Relaxed point defects in NdLaTe3 (Pnma)

Each is one defect in a periodic cell, named by the atoms that it adds and removes. Nearby atoms may have rearranged, and its site needn't be the most stable one. Unless it was free, the lattice is the bulk crystal's, which may come from another functional.

One Te vacancy (La12Nd12Te35, charge +2), relaxed in r2SCAN+rVV10:
59
Lattice="0 0 11.9871 12.3765 0 0 0 13.4638 0" pbc="T T T"
La 9.974 5.622 0.018
La 9.973 10.086 0.022
Te 7.695 3.371 0.697
Te 7.658 7.852 0.689
Te 7.696 12.335 0.697
Te 11.92 3.296 1.515
Te 11.856 7.856 1.517
Te 11.927 12.422 1.515
Nd 6.016 5.604 2.241
Nd 6.016 10.108 2.239
Nd 6.277 1.125 2.345
Te 2.811 5.557 2.369
Te 2.812 10.137 2.369
Te 9.048 1.13 3.62
Te 9.005 5.589 3.565
Te 9.008 10.124 3.562
Nd 12.216 5.589 3.734
Nd 12.217 10.119 3.733
Nd 12.095 1.125 3.821
Te 5.552 3.307 4.46
Te 5.643 7.851 4.466
Te 5.55 12.403 4.459
Te 1.519 3.272 5.222
Te 1.472 7.855 5.246
Te 1.521 12.444 5.22
La 8.569 3.396 6.032
La 3.76 5.627 5.992
La 8.61 7.853 5.985
La 3.76 10.082 5.985
La 8.572 12.316 6.025
La 3.804 1.125 6.22
Te 10.934 5.602 6.642
Te 10.933 10.104 6.641
Te 10.847 1.122 6.719
Te 6.704 5.594 7.52
Te 6.708 10.117 7.516
Te 6.729 1.122 7.62
Nd 0.156 3.363 8.163
Nd 0.179 7.857 8.153
Nd 0.153 12.349 8.164
Te 3.37 7.854 8.4
Te 3.354 3.416 8.487
Te 3.354 12.291 8.483
Te 9.548 3.414 9.551
Te 9.577 7.865 9.558
Te 9.549 12.314 9.557
Nd 6.404 7.852 9.736
Nd 6.352 3.363 9.81
Nd 6.354 12.337 9.809
Te 0.549 1.121 10.413
Te 0.497 5.644 10.407
Te 0.496 10.06 10.41
Te 4.765 5.647 11.303
Te 4.763 10.062 11.304
Te 4.578 1.124 11.656
La 2.371 3.512 11.787
La 2.373 12.193 11.783
La 9.986 1.125 11.924
La 2.429 7.85 11.959

One La vacancy (La11Nd12Te36, charge -3), relaxed in r2SCAN+rVV10:
59
Lattice="0 0 11.9871 12.3765 0 0 0 13.4638 0" pbc="T T T"
La 9.941 1.123 0.03
La 9.935 5.605 0.039
La 9.934 10.103 0.037
Te 7.619 3.343 0.673
Te 7.646 7.854 0.703
Te 7.614 12.36 0.669
Te 11.846 3.37 1.506
Te 11.854 7.858 1.515
Te 11.846 12.342 1.503
Te 2.748 1.112 2.246
Nd 5.936 1.128 2.33
Nd 6.011 5.594 2.286
Nd 6.009 10.123 2.29
Te 2.807 5.615 2.354
Te 2.806 10.074 2.354
Te 9.03 1.121 3.555
Te 9.033 5.617 3.564
Te 9.032 10.096 3.564
Nd 12.285 1.12 3.792
Nd 12.225 5.592 3.779
Nd 12.222 10.115 3.779
Te 5.624 3.376 4.473
Te 5.622 7.852 4.5
Te 5.625 12.335 4.474
Te 1.496 3.376 5.266
Te 1.481 7.857 5.31
Te 1.497 12.332 5.267
La 8.576 3.337 5.987
La 3.763 5.526 6.027
La 8.612 7.852 5.995
La 3.763 10.185 6.027
La 8.579 12.369 5.988
Te 10.934 1.119 6.674
Te 10.908 5.614 6.685
Te 10.905 10.087 6.686
Te 6.726 1.122 7.492
Te 6.74 5.613 7.514
Te 6.738 10.092 7.512
Nd 0.237 3.36 8.177
Nd 0.182 7.854 8.22
Nd 0.232 12.347 8.175
Te 3.379 7.851 8.42
Te 3.325 3.439 8.528
Te 3.325 12.269 8.525
Te 9.585 3.397 9.584
Te 9.553 7.863 9.584
Te 9.586 12.332 9.586
Nd 6.358 3.33 9.707
Nd 6.354 12.369 9.702
Nd 6.379 7.85 9.762
Te 0.506 1.118 10.43
Te 0.482 5.63 10.462
Te 0.485 10.071 10.461
Te 4.76 1.122 11.303
Te 4.782 5.629 11.334
Te 4.781 10.075 11.334
La 2.435 3.375 11.871
La 2.44 7.85 11.935
La 2.437 12.329 11.87

One Nd vacancy (La12Nd11Te36, charge -3), relaxed in r2SCAN+rVV10:
59
Lattice="0 0 11.9871 12.3765 0 0 0 13.4638 0" pbc="T T T"
La 2.397 3.343 0.022
La 9.998 5.583 0.029
La 9.999 10.129 0.032
La 2.399 12.362 0.021
La 10.019 1.119 0.187
Te 7.64 3.379 0.684
Te 7.657 7.853 0.672
Te 7.639 12.33 0.687
Te 11.841 3.392 1.53
Te 11.856 7.857 1.524
Te 11.846 12.321 1.532
Nd 5.996 1.129 2.243
Nd 6.008 5.616 2.242
Nd 6.009 10.103 2.243
Te 2.851 1.115 2.435
Te 2.825 5.625 2.396
Te 2.826 10.059 2.399
Te 8.923 1.123 3.578
Te 8.995 5.628 3.586
Te 8.995 10.086 3.592
Nd 12.206 5.537 3.753
Nd 12.208 10.172 3.756
Te 5.644 3.396 4.482
Te 5.642 7.855 4.485
Te 5.645 12.315 4.482
Te 1.449 3.37 5.273
Te 1.438 7.857 5.291
Te 1.446 12.348 5.27
La 3.685 1.126 5.885
La 8.65 3.305 5.961
La 3.718 5.581 5.987
La 8.621 7.853 6.018
La 3.718 10.133 5.983
La 8.649 12.405 5.965
Te 10.962 1.121 6.63
Te 10.92 5.599 6.68
Te 10.919 10.106 6.683
Te 6.696 1.123 7.483
Te 6.731 5.599 7.511
Te 6.73 10.11 7.51
Nd 0.177 3.329 8.172
Nd 0.183 7.853 8.209
Nd 0.18 12.38 8.167
Te 3.381 3.342 8.41
Te 3.38 7.857 8.411
Te 3.383 12.366 8.409
Te 9.573 3.354 9.611
Te 9.568 7.864 9.57
Te 9.574 12.373 9.614
Nd 6.387 3.347 9.742
Nd 6.378 7.851 9.74
Nd 6.387 12.355 9.743
Te 0.555 5.61 10.424
Te 0.555 10.094 10.425
Te 0.537 1.118 10.483
Te 4.747 1.124 11.29
Te 4.735 5.604 11.296
Te 4.737 10.108 11.298
La 2.421 7.853 11.939

One interstitial La atom (La13Nd12Te36, charge +3), relaxed in r2SCAN+rVV10:
61
Lattice="0 0 11.9871 12.3765 0 0 0 13.4638 0" pbc="T T T"
La 9.97 10.099 0.009
Te 7.486 3.368 0.415
Te 7.653 7.871 0.66
Te 7.652 12.325 0.657
Te 11.757 3.371 1.537
Te 11.855 7.858 1.479
Te 11.856 12.346 1.476
Nd 5.9 0.989 2.181
Nd 5.895 5.756 2.179
Nd 6.008 10.102 2.247
Te 2.812 1.132 2.415
Te 2.809 5.587 2.418
Te 2.82 10.089 2.406
La 8.959 3.367 2.913
Te 9.048 0.56 3.644
Te 8.997 10.098 3.637
Te 9.047 6.168 3.657
Nd 12.2 10.1 3.733
Nd 12.301 1.034 3.787
Nd 12.297 5.703 3.79
Te 5.929 3.368 4.369
Te 5.669 7.87 4.491
Te 5.671 12.327 4.491
Te 1.49 3.372 5.253
Te 1.489 7.888 5.299
Te 1.491 12.317 5.298
La 3.792 1.112 5.945
La 3.788 5.625 5.944
La 3.766 10.1 5.976
La 8.629 7.989 6.179
La 8.632 12.214 6.177
La 8.675 3.368 6.442
Te 10.964 1.107 6.678
Te 10.961 5.622 6.677
Te 11.027 10.094 6.684
Te 6.711 1.081 7.508
Te 6.709 5.651 7.509
Te 6.65 10.1 7.569
Nd 0.21 3.368 8.188
Nd 0.237 7.85 8.227
Nd 0.237 12.345 8.228
Te 3.344 3.364 8.335
Te 3.387 7.832 8.39
Te 3.386 12.365 8.392
Te 9.559 7.928 9.511
Te 9.56 12.287 9.512
Nd 6.191 3.363 9.59
Te 9.558 3.374 9.551
Nd 6.332 7.859 9.778
Nd 6.33 12.327 9.776
Te 0.571 1.148 10.453
Te 0.572 5.581 10.452
Te 0.54 10.094 10.458
Te 4.679 1.124 11.257
Te 4.677 5.61 11.253
Te 4.716 10.096 11.308
La 10.003 0.996 11.8
La 10.005 5.743 11.796
La 2.432 3.368 11.961
La 2.409 7.877 11.955
La 2.411 12.317 11.955

One interstitial Nd atom (La12Nd13Te36, charge +3), relaxed in r2SCAN+rVV10:
61
Lattice="0 0 11.9871 12.3765 0 0 0 13.4638 0" pbc="T T T"
La 9.97 10.096 0.003
Te 7.479 3.366 0.408
Te 7.659 7.859 0.675
Te 7.66 12.335 0.67
Te 11.733 3.372 1.544
Te 11.846 7.85 1.483
Te 11.845 12.353 1.481
Nd 5.898 0.995 2.182
Nd 5.893 5.747 2.18
Nd 6.014 10.103 2.249
Te 2.805 1.135 2.414
Te 2.802 5.582 2.415
Te 2.823 10.088 2.411
Nd 8.953 3.368 2.847
Te 9.001 10.1 3.64
Te 9.037 0.631 3.685
Te 9.036 6.1 3.691
Nd 12.205 10.099 3.732
Nd 12.291 1.046 3.791
Nd 12.286 5.692 3.794
Te 5.934 3.368 4.357
Te 5.673 7.871 4.49
Te 5.674 12.324 4.491
Te 1.493 3.373 5.255
Te 1.489 7.884 5.297
Te 1.49 12.322 5.296
La 3.797 1.111 5.941
La 3.794 5.629 5.942
La 3.763 10.1 5.972
La 8.631 7.989 6.181
La 8.632 12.215 6.186
La 8.68 3.369 6.401
Te 10.965 1.099 6.683
Te 10.965 5.63 6.687
Te 11.031 10.093 6.682
Te 6.715 1.081 7.505
Te 6.717 5.652 7.506
Te 6.648 10.099 7.572
Nd 0.209 3.366 8.187
Nd 0.244 7.854 8.23
Nd 0.241 12.342 8.23
Te 3.345 3.364 8.329
Te 3.393 7.836 8.391
Te 3.391 12.363 8.391
Te 9.557 3.373 9.541
Te 9.559 7.932 9.505
Te 9.558 12.281 9.512
Nd 6.192 3.364 9.58
Nd 6.335 7.857 9.785
Nd 6.332 12.329 9.783
Te 0.575 1.148 10.455
Te 0.574 5.58 10.455
Te 0.547 10.095 10.464
Te 4.679 1.126 11.257
Te 4.675 5.607 11.254
Te 4.722 10.096 11.313
La 10.003 1 11.785
La 10.003 5.738 11.782
La 2.432 3.366 11.962
La 2.41 7.874 11.964
La 2.411 12.319 11.964

Te in place of one La atom (La11Nd12Te37, charge +1), relaxed in r2SCAN+rVV10:
60
Lattice="0 0 11.9871 12.3765 0 0 0 13.4638 0" pbc="T T T"
La 9.972 1.129 0.031
La 2.402 3.324 0.027
La 9.951 5.617 0.006
La 9.951 10.096 0.008
La 2.399 12.376 0.032
Te 7.596 7.854 0.649
Te 7.671 3.366 0.73
Te 7.678 12.347 0.734
Te 11.834 3.375 1.514
Te 11.835 7.858 1.49
Te 11.834 12.344 1.52
Nd 5.993 5.601 2.215
Nd 6.003 10.127 2.227
Nd 5.974 1.128 2.277
Te 2.767 1.108 2.351
Te 2.809 5.617 2.398
Te 2.815 10.075 2.402
Te 8.991 5.639 3.545
Te 8.995 10.063 3.537
Te 9.012 1.125 3.556
Nd 12.236 1.128 3.777
Nd 12.19 5.6 3.76
Nd 12.197 10.108 3.753
Te 5.658 7.856 4.44
Te 5.612 3.324 4.498
Te 5.621 12.377 4.506
Te 1.459 3.373 5.311
Te 1.436 7.855 5.281
Te 1.473 12.355 5.324
La 8.585 3.411 5.916
La 3.756 5.612 5.87
La 3.754 10.088 5.876
La 8.598 12.29 5.92
La 8.599 7.848 6.005
Te 4 1.096 6.66
Te 10.849 1.115 6.652
Te 10.897 5.617 6.675
Te 10.905 10.085 6.667
Te 6.705 5.6 7.497
Te 6.71 10.101 7.496
Te 6.758 1.113 7.567
Nd 0.117 3.35 8.165
Nd 0.172 7.851 8.206
Nd 0.119 12.353 8.175
Te 3.453 3.36 8.417
Te 3.365 7.847 8.354
Te 3.472 12.324 8.432
Te 9.553 3.341 9.555
Te 9.558 7.867 9.569
Te 9.553 12.39 9.552
Nd 6.354 7.846 9.704
Nd 6.428 3.403 9.833
Nd 6.438 12.283 9.837
Te 0.557 1.117 10.406
Te 0.559 5.568 10.418
Te 0.552 10.13 10.416
Te 4.687 5.58 11.243
Te 4.689 10.116 11.248
Te 4.771 1.117 11.297
La 2.399 7.851 11.95

Te in place of one La atom (La11Nd12Te37, charge -1), loosely relaxed in r2SCAN+rVV10:
60
Lattice="0 0 11.9871 12.3765 0 0 0 13.4638 0" pbc="T T T"
La 9.952 5.609 0.009
La 9.954 10.096 0.009
La 9.958 1.122 0.051
Te 7.62 7.852 0.649
Te 7.669 3.351 0.694
Te 7.667 12.352 0.69
Te 11.851 3.385 1.525
Te 11.864 7.852 1.472
Te 11.853 12.323 1.525
Nd 6.019 5.583 2.22
Nd 6.018 10.128 2.219
Te 2.765 1.109 2.305
Nd 5.966 1.125 2.331
Te 2.82 5.647 2.364
Te 2.828 10.046 2.364
Te 9.039 1.122 3.523
Te 9.024 5.648 3.538
Te 9.024 10.057 3.537
Nd 12.255 1.121 3.744
Nd 12.185 5.63 3.746
Nd 12.184 10.064 3.737
Te 5.627 3.389 4.447
Te 5.673 7.855 4.444
Te 5.627 12.318 4.444
Te 1.514 3.429 5.235
Te 1.502 12.274 5.24
Te 1.468 7.855 5.283
La 8.575 3.354 5.943
La 3.804 5.603 5.886
La 3.801 10.108 5.886
La 8.573 12.349 5.936
La 8.633 7.846 6.002
Te 10.899 1.12 6.625
Te 10.924 5.581 6.673
Te 10.919 10.115 6.667
Te 2.743 1.113 7.053
Te 6.743 1.125 7.492
Te 6.738 5.591 7.496
Te 6.735 10.111 7.49
Nd 0.229 3.269 8.17
Nd 0.174 7.853 8.197
Nd 0.214 12.433 8.17
Te 3.386 7.851 8.36
Te 3.401 3.47 8.588
Te 3.407 12.234 8.59
Te 9.648 3.372 9.585
Te 9.566 7.862 9.55
Te 9.644 12.349 9.584
Nd 6.504 3.306 9.739
Nd 6.383 7.848 9.706
Nd 6.503 12.393 9.734
Te 0.53 5.602 10.431
Te 0.527 10.104 10.425
Te 0.518 1.12 10.508
Te 4.763 5.571 11.238
Te 4.764 10.133 11.227
Te 4.796 1.124 11.323
La 2.441 7.856 11.903
La 2.431 3.355 11.967
La 2.43 12.353 11.961

Te in place of one Nd atom (La12Nd11Te37, charge +1), relaxed in r2SCAN+rVV10:
60
Lattice="0 0 11.9871 12.3765 0 0 0 13.4638 0" pbc="T T T"
La 9.923 5.636 0.04
La 2.417 7.852 0.021
La 9.927 10.075 0.037
Te 7.648 3.372 0.672
Te 7.623 7.855 0.68
Te 7.647 12.335 0.67
Te 11.914 3.33 1.497
Te 11.911 12.384 1.506
Te 11.842 7.855 1.555
Nd 6.01 5.608 2.233
Nd 6.012 10.111 2.233
Te 2.711 1.116 2.299
Nd 6.121 1.128 2.292
Te 2.828 5.578 2.429
Te 2.829 10.108 2.435
Te 9.069 1.125 3.538
Te 9.034 5.607 3.546
Te 0.002 1.129 3.569
Te 9.031 10.106 3.552
Nd 12.224 5.581 3.773
Nd 12.224 10.121 3.771
Te 5.644 3.348 4.468
Te 5.669 7.854 4.464
Te 5.642 12.363 4.466
Te 1.468 3.211 5.312
Te 1.452 7.853 5.299
Te 1.455 12.494 5.313
La 3.781 10.085 5.949
La 8.634 3.362 5.967
La 3.778 5.632 5.96
La 8.628 7.852 5.98
La 8.634 12.348 5.973
La 3.822 1.122 6.057
Te 10.918 1.128 6.646
Te 10.936 5.611 6.677
Te 10.939 10.092 6.678
Te 6.761 1.125 7.541
Te 6.727 5.606 7.487
Te 6.73 10.104 7.487
Nd 0.132 3.338 8.233
Nd 0.18 7.847 8.239
Nd 0.129 12.371 8.226
Te 3.34 3.408 8.385
Te 3.369 7.857 8.404
Te 3.344 12.302 8.391
Te 9.554 3.396 9.58
Te 9.566 7.861 9.59
Te 9.554 12.335 9.583
Nd 6.371 3.381 9.74
Nd 6.374 7.851 9.724
Nd 6.368 12.321 9.738
Te 0.535 1.119 10.446
Te 0.495 5.601 10.509
Te 0.5 10.102 10.502
Te 4.737 5.629 11.292
Te 4.736 10.079 11.294
Te 4.719 1.123 11.376
La 2.439 3.394 11.905
La 2.433 12.309 11.902
La 9.94 1.122 11.972

Te in place of one Nd atom (La12Nd11Te37, charge -1), loosely relaxed in r2SCAN+rVV10:
60
Lattice="0 0 11.9871 12.3765 0 0 0 13.4638 0" pbc="T T T"
La 10.008 1.173 0.045
La 2.402 3.37 0.048
La 10.014 5.604 0.017
La 9.924 10.073 0.025
Te 7.642 3.377 0.65
Te 7.638 7.846 0.664
Te 7.647 12.372 0.689
Te 11.878 12.294 1.396
Te 11.826 3.385 1.517
Te 11.854 7.878 1.547
Nd 5.918 1.133 2.163
Nd 6.024 5.62 2.228
Nd 6.001 10.117 2.228
Te 2.826 1.103 2.435
Te 2.843 5.633 2.426
Te 2.819 10.117 2.412
Te 8.873 1.308 3.585
Te 9.006 5.642 3.592
Te 8.983 10.067 3.55
Nd 12.217 5.547 3.747
Nd 12.162 10.196 3.784
Te 11.471 0.103 4.103
Te 5.7 3.374 4.45
Te 5.665 7.855 4.466
Te 5.654 12.353 4.455
Te 1.45 3.353 5.269
Te 1.442 7.893 5.286
Te 1.523 12.377 5.398
La 3.76 1.187 5.924
La 3.721 5.601 5.94
La 8.666 12.369 5.897
La 8.637 3.43 6.05
La 8.632 7.867 6.006
La 3.798 10.086 5.963
Te 10.952 5.64 6.681
Te 10.92 10.12 6.705
Te 10.887 1.158 6.794
Te 6.741 1.134 7.478
Te 6.714 5.638 7.498
Te 6.76 10.127 7.496
Nd 0.274 3.425 8.191
Nd 0.204 7.879 8.222
Nd 0.203 12.341 8.278
Te 3.424 3.392 8.402
Te 3.388 7.869 8.393
Te 3.398 12.35 8.38
Te 9.61 3.353 9.54
Te 9.574 7.854 9.566
Te 9.591 12.353 9.619
Nd 6.388 3.376 9.724
Nd 6.372 7.864 9.732
Nd 6.409 12.367 9.724
Te 0.578 5.645 10.447
Te 0.569 1.151 10.453
Te 0.548 10.113 10.499
Te 4.735 1.147 11.225
Te 4.738 5.615 11.298
Te 4.747 10.121 11.283
La 2.44 7.868 11.983
La 2.493 12.383 11.972

La in place of one Te atom (La13Nd12Te35, charge +3), relaxed in r2SCAN+rVV10:
60
Lattice="0 0 11.9871 12.3765 0 0 0 13.4638 0" pbc="T T T"
Te 7.749 3.376 0.65
Te 7.666 7.852 0.666
Te 7.76 12.314 0.654
Te 11.999 3.194 1.535
Te 11.863 7.853 1.52
Te 11.999 12.516 1.535
Nd 6.425 1.103 2.248
Nd 6.035 5.569 2.225
Nd 6.03 10.128 2.221
Te 2.819 5.457 2.35
Te 2.817 10.25 2.356
La 3.006 1.114 3.009
Te 9.002 5.559 3.543
Te 9.002 10.148 3.546
Te 9.006 1.134 3.706
Nd 12.222 5.551 3.693
Nd 12.22 10.148 3.693
Nd 11.951 1.118 3.963
Te 5.448 3.186 4.403
Te 5.643 7.848 4.421
Te 5.442 12.515 4.406
Te 1.539 3.173 5.22
Te 1.485 7.855 5.162
Te 1.538 12.531 5.231
La 3.754 5.63 5.938
La 8.624 7.856 5.94
La 3.75 10.067 5.935
La 8.564 3.39 6.023
La 8.564 12.319 6.023
La 3.882 1.116 6.572
Te 10.944 5.591 6.575
Te 10.945 10.122 6.581
Te 10.78 1.121 6.831
Te 6.702 5.594 7.464
Te 6.698 10.119 7.47
Te 6.793 1.122 7.757
Nd 0.122 3.378 8.139
Nd 0.183 7.855 8.067
Nd 0.116 12.338 8.149
Te 3.372 7.848 8.341
Te 3.362 3.523 8.526
Te 3.359 12.174 8.525
Te 9.562 3.477 9.524
Te 9.568 7.855 9.504
Te 9.552 12.245 9.524
Nd 6.417 7.853 9.701
Nd 6.383 3.466 9.799
Nd 6.379 12.246 9.806
Te 0.564 1.127 10.342
Te 0.46 5.712 10.359
Te 0.461 10 10.358
Te 4.769 5.689 11.314
Te 4.76 10.018 11.311
La 2.307 3.584 11.67
La 2.307 12.127 11.673
La 10.023 1.122 11.836
Te 4.36 1.121 11.922
La 2.408 7.852 11.946
La 9.988 5.644 11.98
La 9.988 10.054 11.973

La in place of one Te atom (La13Nd12Te35, charge +5), relaxed in r2SCAN+rVV10:
60
Lattice="0 0 11.9871 12.3765 0 0 0 13.4638 0" pbc="T T T"
La 9.988 5.657 -0.001
Te 4.322 0.977 0.113
Te 7.691 3.411 0.632
Te 7.674 7.86 0.668
Te 7.727 12.415 0.683
Te 11.897 3.329 1.529
Te 11.869 7.916 1.496
Te 12.151 12.571 1.561
Nd 6.021 5.639 2.237
Nd 6.128 10.114 2.186
Te 2.812 5.61 2.345
Te 2.814 10.094 2.273
Nd 6.439 1.282 2.385
La 2.882 13.056 2.762
Te 9.011 5.613 3.533
Te 9.025 10.204 3.524
Te 9.089 1.092 3.648
Nd 12.231 5.649 3.703
Nd 12.163 10.135 3.724
Nd 12.021 1.278 3.917
Te 5.637 7.916 4.439
Te 5.51 12.463 4.435
Te 5.53 3.344 4.474
Te 1.59 3.305 5.194
Te 1.499 7.933 5.192
Te 1.43 12.497 5.383
La 8.608 7.87 5.938
La 8.568 3.424 5.999
La 3.771 5.688 6
La 3.8 10.055 6.06
La 8.602 12.33 6.057
La 3.855 1.263 6.384
Te 10.923 5.604 6.586
Te 10.915 10.109 6.619
Te 10.803 1.165 6.782
Te 6.718 5.631 7.47
Te 6.726 10.138 7.506
Te 6.762 1.128 7.672
Nd 0.159 3.399 8.138
Nd 0.152 7.822 8.072
Nd 0.004 12.357 8.215
Te 3.347 7.854 8.42
Te 3.386 12.305 8.419
Te 3.366 3.456 8.579
Te 9.568 3.469 9.521
Te 9.563 7.87 9.526
Te 9.516 12.311 9.553
Nd 6.405 3.47 9.737
Nd 6.422 7.844 9.712
Nd 6.368 12.3 9.806
Te 0.377 9.959 10.347
Te 0.548 1.15 10.361
Te 0.473 5.652 10.376
Te 4.781 5.643 11.309
Te 4.788 10.025 11.288
La 2.313 12.063 11.363
La 2.331 3.549 11.822
La 2.418 7.788 11.85
La 10.014 1.178 11.871
La 9.939 10.082 11.983

La in place of one Te atom (La13Nd12Te35, charge +4, atomic moments summing to 0.5 μB), relaxed in r2SCAN+rVV10:
60
Lattice="0 0 11.9871 12.3765 0 0 0 13.4638 0" pbc="T T T"
Te 7.749 3.376 0.651
Te 7.668 7.849 0.672
Te 7.753 12.323 0.651
Te 12.002 3.203 1.538
Te 11.868 7.856 1.526
Te 12.019 12.528 1.54
Nd 6.041 5.572 2.226
Nd 6.041 10.131 2.219
Nd 6.437 1.119 2.262
Te 2.818 5.428 2.353
Te 2.82 10.28 2.357
La 2.98 1.096 2.974
Te 9.009 5.541 3.542
Te 9.011 10.17 3.54
Te 9.013 1.128 3.697
Nd 12.231 5.562 3.697
Nd 12.224 10.147 3.694
Nd 11.942 1.125 3.94
Te 5.424 3.174 4.407
Te 5.643 7.851 4.413
Te 5.427 12.526 4.407
Te 1.544 3.172 5.233
Te 1.491 7.859 5.155
Te 1.534 12.533 5.244
La 8.62 7.852 5.927
La 3.762 10.061 5.946
La 8.563 3.391 6.035
La 3.763 5.645 5.951
La 8.564 12.316 6.035
La 3.849 1.115 6.58
Te 10.947 5.59 6.58
Te 10.945 10.115 6.582
Te 10.778 1.12 6.826
Te 6.7 5.594 7.46
Te 6.703 10.109 7.46
Te 6.779 1.119 7.738
Nd 0.182 7.855 8.063
Nd 0.113 3.376 8.153
Nd 0.109 12.332 8.16
Te 3.368 7.852 8.358
Te 3.352 3.538 8.524
Te 3.355 12.161 8.526
Te 9.549 3.481 9.53
Te 9.57 7.864 9.502
Te 9.549 12.246 9.531
Nd 6.418 7.849 9.7
Nd 6.373 3.451 9.798
Nd 6.378 12.244 9.796
Te 0.57 1.121 10.344
Te 0.453 5.711 10.362
Te 0.456 9.99 10.366
Te 4.774 5.69 11.314
Te 4.773 10.012 11.314
La 2.314 3.592 11.661
La 2.318 12.109 11.657
La 10.031 1.123 11.836
Te 4.386 1.121 11.888
La 9.987 5.653 11.982
La 2.413 7.848 11.953
La 9.986 10.047 11.974

Nd in place of one Te atom (La12Nd13Te35, charge +3, atomic moments summing to 1 μB), loosely relaxed in r2SCAN+rVV10:
60
Lattice="0 0 11.9871 12.3765 0 0 0 13.4638 0" pbc="T T T"
Te 7.733 3.38 0.64
Te 7.733 12.325 0.64
Te 7.661 7.855 0.667
Te 11.96 3.232 1.531
Te 11.853 7.852 1.518
Te 11.964 12.482 1.528
Nd 6.03 5.585 2.227
Nd 6.022 10.131 2.229
Nd 6.457 1.12 2.295
Te 2.813 5.486 2.349
Te 2.808 10.213 2.353
Nd 3.083 1.145 3.056
Te 8.997 5.549 3.549
Te 9.002 10.167 3.538
Te 9.054 1.127 3.684
Nd 12.224 5.567 3.693
Nd 12.222 10.133 3.69
Nd 11.997 1.119 3.908
Te 5.439 3.209 4.396
Te 5.64 7.851 4.427
Te 5.424 12.508 4.397
Te 1.561 3.188 5.214
Te 1.489 7.853 5.174
Te 1.56 12.521 5.214
La 8.622 7.858 5.933
La 3.76 10.069 5.948
La 8.573 3.386 6.032
La 3.763 5.633 5.956
La 8.573 12.321 6.03
La 3.84 1.116 6.543
Te 10.943 5.584 6.582
Te 10.948 10.125 6.581
Te 10.816 1.121 6.787
Te 6.706 5.589 7.469
Te 6.704 10.116 7.461
Te 6.784 1.118 7.703
Nd 0.128 3.38 8.147
Nd 0.181 7.857 8.074
Nd 0.124 12.335 8.156
Te 3.367 7.855 8.363
Te 3.346 3.517 8.544
Te 3.351 12.192 8.551
Te 9.555 3.451 9.521
Te 9.561 7.866 9.501
Te 9.552 12.264 9.517
Nd 6.406 7.855 9.705
Nd 6.37 3.444 9.783
Nd 6.376 12.249 9.783
Te 0.553 1.125 10.351
Te 0.45 5.704 10.36
Te 0.452 10.004 10.367
Te 4.768 5.676 11.312
Te 4.766 10.027 11.319
La 2.299 3.584 11.705
La 2.306 12.12 11.704
La 10.015 1.121 11.842
La 2.413 7.847 11.94
Te 4.364 1.131 11.975
La 9.973 5.649 11.97
La 9.974 10.061 11.973

Nd in place of one Te atom (La12Nd13Te35, charge +5), relaxed in r2SCAN+rVV10:
60
Lattice="0 0 11.9871 12.3765 0 0 0 13.4638 0" pbc="T T T"
La 9.98 5.66 0.002
Te 4.242 0.951 0.254
Te 7.675 3.399 0.619
Te 7.671 7.864 0.664
Te 7.718 12.425 0.673
Te 11.88 3.345 1.524
Te 11.865 7.923 1.493
Te 12.182 12.585 1.572
Nd 6.019 5.641 2.232
Nd 6.132 10.117 2.18
Te 2.812 5.623 2.344
Te 2.822 10.047 2.275
Nd 6.436 1.285 2.413
Nd 2.895 12.937 2.788
Te 9.01 5.619 3.527
Te 9.027 10.213 3.519
Te 9.106 1.092 3.641
Nd 12.231 5.657 3.7
Nd 12.164 10.141 3.722
Nd 12.046 1.289 3.904
Te 5.637 7.922 4.438
Te 5.502 12.461 4.435
Te 5.547 3.365 4.488
Te 1.589 3.326 5.201
Te 1.494 7.94 5.198
Te 1.434 12.505 5.38
La 8.611 7.876 5.933
La 8.577 3.427 5.995
La 3.77 5.693 6.003
La 3.797 10.057 6.071
La 8.611 12.34 6.057
La 3.856 1.269 6.364
Te 10.922 5.608 6.583
Te 10.919 10.115 6.617
Te 10.818 1.168 6.771
Te 6.721 5.644 7.463
Te 6.731 10.141 7.501
Te 6.761 1.133 7.666
Nd 0.164 3.404 8.14
Nd 0.144 7.822 8.073
Nd 0.008 12.364 8.214
Te 3.343 7.853 8.424
Te 3.392 12.325 8.424
Te 3.371 3.441 8.586
Te 9.574 3.469 9.523
Te 9.556 7.875 9.526
Te 9.518 12.32 9.546
Nd 6.415 3.491 9.714
Nd 6.417 7.85 9.712
Nd 6.372 12.295 9.792
Te 0.366 9.958 10.344
Te 0.545 1.155 10.361
Te 0.468 5.654 10.376
Te 4.776 5.641 11.304
Te 4.785 10.03 11.284
La 2.301 12.062 11.36
La 2.321 3.547 11.836
La 2.413 7.785 11.836
La 10.015 1.177 11.871
La 9.936 10.088 11.978
